Relaxed surfaces of Na2SnH6S6 (R-3)

Miller indices refer to the conventional cell with roughly a = 7.4 Å, c = 18.4 Å. A slab's termination, or an adsorbate's site, needn't be the most stable one. Unless it was free, the lattice is the bulk crystal's, which may come from another functional.

A (0001) slab (12 H, 4 Na, 12 S and 2 Sn atoms), relaxed in r2SCAN with the first 12 atoms held:
30
Lattice="7.1385 0 0 -3.5692 6.1821 0 0 0 25.7089" pbc="T T F"
S 4.974 0.065 11.343
S 1.139 1.842 11.343
S 4.595 4.275 11.343
H 5.435 0.381 12.567
H 1.182 1.285 12.567
H 4.091 4.516 12.567
H -1.182 2.837 13.142
H 1.704 3.74 13.142
H -0.522 5.787 13.142
S -1.139 2.28 14.366
S 2.164 4.056 14.366
S -1.026 6.028 14.366
H -0.309 1.766 7.457
H 2.195 5.032 7.457
H -1.886 5.567 7.457
S -1.026 1.887 8.583
S 2.448 4.35 8.583
S -1.422 6.127 8.583
Na 3.569 2.061 9.856
Sn 0 0 9.976
Na 0 4.121 10.044
Na 0 0 15.665
Sn 0 4.121 15.733
Na 3.569 2.061 15.853
S 1.026 2.234 17.126
S -2.147 4.177 17.126
S 1.122 5.953 17.126
H 0.309 2.356 18.252
H -1.683 4.737 18.252
H 1.375 5.272 18.252

A (0001) slab (12 H, 4 Na, 12 S and 2 Sn atoms), relaxed in r2SCAN with the first 15 atoms held:
30
Lattice="7.1385 0 0 -3.5692 6.1821 0 0 0 25.7089" pbc="T T F"
H -0.309 1.766 6.207
H 2.195 5.032 6.207
H -1.886 5.567 6.207
S -1.026 1.887 7.333
S 2.448 4.35 7.333
S -1.422 6.127 7.333
Na 3.569 2.061 8.606
Sn 0 0 8.726
Na 0 4.121 8.794
S 4.974 0.065 10.093
S 1.139 1.842 10.093
S 4.595 4.275 10.093
H 5.435 0.381 11.317
H 1.182 1.285 11.317
H 4.091 4.516 11.317
H -1.329 2.935 12.228
H 1.692 3.563 12.228
H -0.363 5.866 12.228
S -1.178 2.307 13.407
S 2.16 4.009 13.407
S -0.983 6.049 13.407
Na 0 0 14.602
Sn 0 4.121 14.773
Na 3.569 2.061 14.959
S 0.979 2.209 16.159
S -2.146 4.23 16.159
S 1.167 5.926 16.159
H 0.205 2.288 17.251
H -1.691 4.861 17.251
H 1.486 5.216 17.251

A (0001) slab with CO added as an adsorbate (1 C, 12 H, 4 Na, 1 O, 12 S and 2 Sn atoms), relaxed in r2SCAN with the first 15 atoms held:
32
Lattice="7.1385 0 0 -3.5692 6.1821 0 0 0 25.7089" pbc="T T F"
H -0.309 1.766 6.207
H 2.195 5.032 6.207
H -1.886 5.567 6.207
S -1.026 1.887 7.333
S 2.448 4.35 7.333
S -1.422 6.127 7.333
Na 3.569 2.061 8.606
Sn 0 0 8.726
Na 0 4.121 8.794
S 4.974 0.065 10.093
S 1.139 1.842 10.093
S 4.595 4.275 10.093
H 5.435 0.381 11.317
H 1.182 1.285 11.317
H 4.091 4.516 11.317
H -1.338 2.942 12.225
H 1.695 3.54 12.233
H -0.345 5.874 12.221
S -1.173 2.31 13.4
S 2.158 4.012 13.404
S -0.975 6.05 13.396
Na 0.012 0.002 14.597
Sn -0.001 4.125 14.774
Na 3.573 2.066 14.939
S 0.984 2.214 16.164
S -2.143 4.232 16.157
S 1.177 5.934 16.151
H 0.17 2.26 17.228
H -1.702 4.898 17.236
H 1.504 5.22 17.238
C 2.773 0.815 19.006
O 3.398 1.684 19.359

A (0001) slab with CO added as an adsorbate (1 C, 12 H, 4 Na, 1 O, 12 S and 2 Sn atoms), relaxed in r2SCAN with the first 15 atoms held:
32
Lattice="7.1385 0 0 -3.5692 6.1821 0 0 0 25.7089" pbc="T T F"
H -0.309 1.766 6.207
H 2.195 5.032 6.207
H -1.886 5.567 6.207
S -1.026 1.887 7.333
S 2.448 4.35 7.333
S -1.422 6.127 7.333
Na 3.569 2.061 8.606
Sn 0 0 8.726
Na 0 4.121 8.794
S 4.974 0.065 10.093
S 1.139 1.842 10.093
S 4.595 4.275 10.093
H 5.435 0.381 11.317
H 1.182 1.285 11.317
H 4.091 4.516 11.317
H -1.226 2.963 12.157
H -0.38 5.824 12.237
H 1.67 3.557 12.285
S -1.224 2.321 13.338
S -1.018 6.024 13.403
S 2.108 4.041 13.461
Na -0.013 0.084 14.556
Sn -0.081 4.08 14.799
Na 3.524 2.068 14.894
S -2.253 4.251 16.118
S 1.102 5.999 16.109
S 0.93 2.239 16.212
H -0.027 1.988 17.127
H -1.793 4.616 17.324
C 1.849 5.519 17.651
H 1.65 4.474 17.937
O 6.09 0.091 18.305

A (0001) slab (12 H, 4 Na, 12 S and 2 Sn atoms), relaxed in RPBE with the first 21 atoms held:
30
Lattice="7.1385 0 0 -3.5692 6.1821 0 0 0 25.5971" pbc="T T F"
H -0.096 1.877 5.271
H 1.992 5.16 5.271
H -1.896 5.327 5.271
S -0.942 1.945 6.322
S 2.356 4.394 6.322
S -1.414 6.026 6.322
Na 3.569 2.061 7.505
Sn 0 0 7.749
Na 0 4.121 8.008
S 4.983 0.161 9.179
S 1.217 1.786 9.179
S 4.507 4.235 9.179
H 5.48 0.817 10.249
H 1.537 1.028 10.249
H 3.691 4.337 10.249
H -1.537 3.094 12.848
H 1.658 3.304 12.848
H -0.121 5.966 12.848
S -1.217 2.335 13.918
S 2.155 3.96 13.918
S -0.938 6.069 13.918
Na 7.135 0.001 15.093
Sn -0.002 4.122 15.347
Na 3.569 2.06 15.593
S 0.94 2.178 16.775
S -2.156 4.28 16.776
S 1.21 5.906 16.782
H 0.1 2.24 17.831
H -1.677 4.976 17.828
H 1.585 5.128 17.82

A (0001) slab (12 H, 4 Na, 12 S and 2 Sn atoms), relaxed in r2SCAN+rVV10 with the first 12 atoms held:
30
Lattice="7.1385 0 0 -3.5692 6.1821 0 0 0 25.6568" pbc="T T F"
S 4.988 0.085 11.313
S 1.149 1.82 11.313
S 4.571 4.277 11.313
H 5.449 0.472 12.514
H 1.253 1.227 12.514
H 4.005 4.483 12.514
H -1.253 2.894 13.142
H 1.689 3.649 13.142
H -0.436 5.82 13.142
S -1.149 2.302 14.344
S 2.15 4.036 14.344
S -1.001 6.026 14.344
H -0.261 1.811 7.455
H 2.131 5.05 7.455
H -1.87 5.503 7.455
S -1.009 1.901 8.566
S 2.428 4.358 8.566
S -1.418 6.106 8.566
Na 3.569 2.061 9.803
Sn 0 0 9.942
Na 0 4.121 10.072
Na 0 0 15.585
Sn 0 4.121 15.715
Na 3.569 2.061 15.854
S 1.009 2.22 17.091
S -2.151 4.198 17.091
S 1.142 5.946 17.091
H 0.261 2.31 18.201
H -1.699 4.801 18.201
H 1.438 5.253 18.201

A (01-15) slab (24 H, 8 Na, 24 S and 4 Sn atoms), relaxed in r2SCAN+rVV10:
60
Lattice="7.1385 0 0 3.5692 11.7908 0 0 0 29.9493" pbc="T T F"
H 5.426 8.208 7.775
S 5.973 9.369 8.169
H 8.785 6.696 8.413
H 6.032 5.9 8.699
S 9.194 7.639 9.274
Na 3.511 10.083 9.417
S 5.871 6.113 10.014
H 3.497 3.419 10.317
Sn 6.973 8.417 10.317
S 8.097 10.719 10.53
S 2.588 3.792 11.233
H 5.251 1.279 11.307
Na 3.443 6.499 11.516
S 4.84 9.003 11.615
H 8.481 10.563 11.812
H 2.777 0.29 11.983
S 5.767 2.222 12.121
Na 7.178 4.737 12.132
S 8.06 7.472 12.459
H 5.305 9.708 12.663
S 2.507 0.622 13.26
Sn 3.654 2.897 13.38
H 7.278 7.974 13.435
H 9.545 9.21 13.631
S 4.789 5.187 13.664
Na 7.1 1.2 14.394
S 1.445 3.7 14.428
S 9.655 10.322 14.389
H 5.207 7.651 14.705
H 2.216 7.064 14.947
H 4.922 5.241 15.002
H 1.932 4.654 15.245
S 5.693 8.605 15.521
S 4.622 1.983 15.561
Na 7.177 11.105 15.555
H 4.732 3.095 16.318
S 2.35 7.118 16.286
H 6.999 4.331 16.514
Sn 3.485 9.408 16.569
S 4.631 11.684 16.69
H 1.834 2.597 17.286
S 6.217 4.834 17.49
Na 7.099 7.569 17.817
S 8.51 10.084 17.829
H 0.792 0.225 17.967
H 5.796 1.742 18.137
S 2.298 3.303 18.335
Na 3.695 5.807 18.434
H 9.026 11.026 18.642
S 4.551 8.514 18.717
S 6.18 1.587 19.419
Sn 7.304 3.888 19.632
H 3.642 8.887 19.632
S 8.405 6.193 19.935
Na 3.627 2.222 20.533
S 5.083 4.667 20.675
H 8.245 6.406 21.25
H 5.492 5.61 21.536
S 1.165 2.937 21.78
H 1.713 4.098 22.174

A (0001) slab (18 H, 6 Na, 18 S and 3 Sn atoms), relaxed in r2SCAN+rVV10 with the first 21 atoms held:
45
Lattice="7.1385 0 0 -3.5692 6.1821 0 0 0 31.3891" pbc="T T F"
H 5.449 0.472 12.514
H 1.253 1.227 12.514
H 4.005 4.483 12.514
H -1.253 2.894 13.142
H 1.689 3.649 13.142
H -0.436 5.82 13.142
S -1.149 2.302 14.344
S 2.15 4.036 14.344
S -1.001 6.026 14.344
Na 0 0 15.591
Sn 0 4.121 15.695
Na 3.569 2.061 15.799
S 1.001 2.217 17.046
S -2.15 4.207 17.046
S 1.149 5.941 17.046
H 0.436 2.422 18.247
H -1.689 4.593 18.247
H 1.253 5.348 18.247
H 2.316 0.834 18.875
H 5.259 1.589 18.875
H 3.133 3.76 18.875
H -0.237 1.828 7.456
H 2.104 5.063 7.456
H -1.868 5.473 7.456
S -1 1.907 8.556
S 2.418 4.363 8.556
S -1.418 6.095 8.556
Na 3.569 2.061 9.776
Sn 0 0 9.936
Na 0 4.121 10.081
S 4.979 0.113 11.301
S 1.177 1.814 11.301
S 4.551 4.255 11.301
S 2.392 0.247 20.088
S 5.729 1.948 20.088
S 2.587 3.987 20.088
Na 0 4.121 21.308
Sn 3.569 2.061 21.453
Na 0 0 21.613
S 4.569 0.154 22.833
S 1.418 2.148 22.833
S 4.721 3.88 22.833
H 3.806 0.233 23.933
H 1.868 2.77 23.933
H 5.034 3.18 23.933

A (0001) slab (12 H, 4 Na, 12 S and 2 Sn atoms), relaxed in r2SCAN+rVV10 with the first 12 atoms held:
30
Lattice="7.2094 0 0 -3.6047 6.2435 0 0 0 25.8557" pbc="T T F"
S 5.039 0.056 11.357
S 1.134 1.852 11.357
S 4.641 4.335 11.357
H 5.499 0.37 12.583
H 1.176 1.296 12.583
H 4.139 4.577 12.583
H -1.176 2.866 13.273
H 1.71 3.792 13.273
H -0.534 5.829 13.273
S -1.134 2.311 14.499
S 2.171 4.106 14.499
S -1.037 6.071 14.499
H -0.351 1.773 7.482
H 2.245 5.053 7.482
H -1.894 5.661 7.482
S -1.033 1.899 8.631
S 2.476 4.4 8.631
S -1.444 6.188 8.631
Na 3.605 2.081 9.901
Sn 0 0 10
Na 0 4.162 10.079
Na 0 0 15.776
Sn 0 4.162 15.856
Na 3.605 2.081 15.955
S 1.033 2.263 17.225
S -2.161 4.217 17.225
S 1.128 6.006 17.225
H 0.351 2.389 18.374
H -1.711 4.745 18.374
H 1.36 5.352 18.374

A (0001) slab (12 H, 4 Na, 12 S and 2 Sn atoms), relaxed in r2SCAN+rVV10 with the first 15 atoms held:
30
Lattice="7.2094 0 0 -3.6047 6.2435 0 0 0 25.8557" pbc="T T F"
H -0.351 1.773 6.232
H 2.245 5.053 6.232
H -1.894 5.661 6.232
S -1.033 1.899 7.381
S 2.476 4.4 7.381
S -1.444 6.188 7.381
Sn 0 0 8.75
Na 3.605 2.081 8.651
Na 0 4.162 8.829
S 5.039 0.056 10.107
S 1.134 1.852 10.107
S 4.641 4.335 10.107
H 5.499 0.37 11.333
H 1.176 1.296 11.333
H 4.139 4.577 11.333
H -1.343 2.939 12.078
H 1.731 3.611 12.078
H -0.388 5.937 12.078
S -1.188 2.336 13.272
S 2.176 4.047 13.272
S -0.988 6.105 13.272
Na 0 0 14.474
Sn 0 4.162 14.616
Na 3.605 2.081 14.807
S 0.989 2.244 15.989
S -2.156 4.265 15.989
S 1.167 5.978 15.989
H 0.23 2.317 17.094
H -1.713 4.885 17.094
H 1.483 5.284 17.094

A (0001) slab with CO added as an adsorbate (1 C, 12 H, 4 Na, 1 O, 12 S and 2 Sn atoms), relaxed in r2SCAN+rVV10 with the first 15 atoms held:
32
Lattice="7.2094 0 0 -3.6047 6.2435 0 0 0 25.8557" pbc="T T F"
H -0.351 1.773 6.232
H 2.245 5.053 6.232
H -1.894 5.661 6.232
S -1.033 1.899 7.381
S 2.476 4.4 7.381
S -1.444 6.188 7.381
Sn 0 0 8.75
Na 3.605 2.081 8.651
Na 0 4.162 8.829
S 5.039 0.056 10.107
S 1.134 1.852 10.107
S 4.641 4.335 10.107
H 5.499 0.37 11.333
H 1.176 1.296 11.333
H 4.139 4.577 11.333
H -1.348 2.933 12.081
H 1.731 3.597 12.082
H -0.372 5.925 12.081
S -1.178 2.324 13.271
S 2.174 4.038 13.275
S -0.981 6.093 13.271
Na -3.589 6.223 14.464
Sn -0.001 4.152 14.622
Na 3.612 2.077 14.79
S 0.994 2.228 15.99
S -2.146 4.25 16
S 1.184 5.965 15.985
H 0.203 2.279 17.074
H -1.716 4.918 17.083
H 1.519 5.261 17.078
C 2.777 0.775 18.643
O 3.403 1.647 18.986
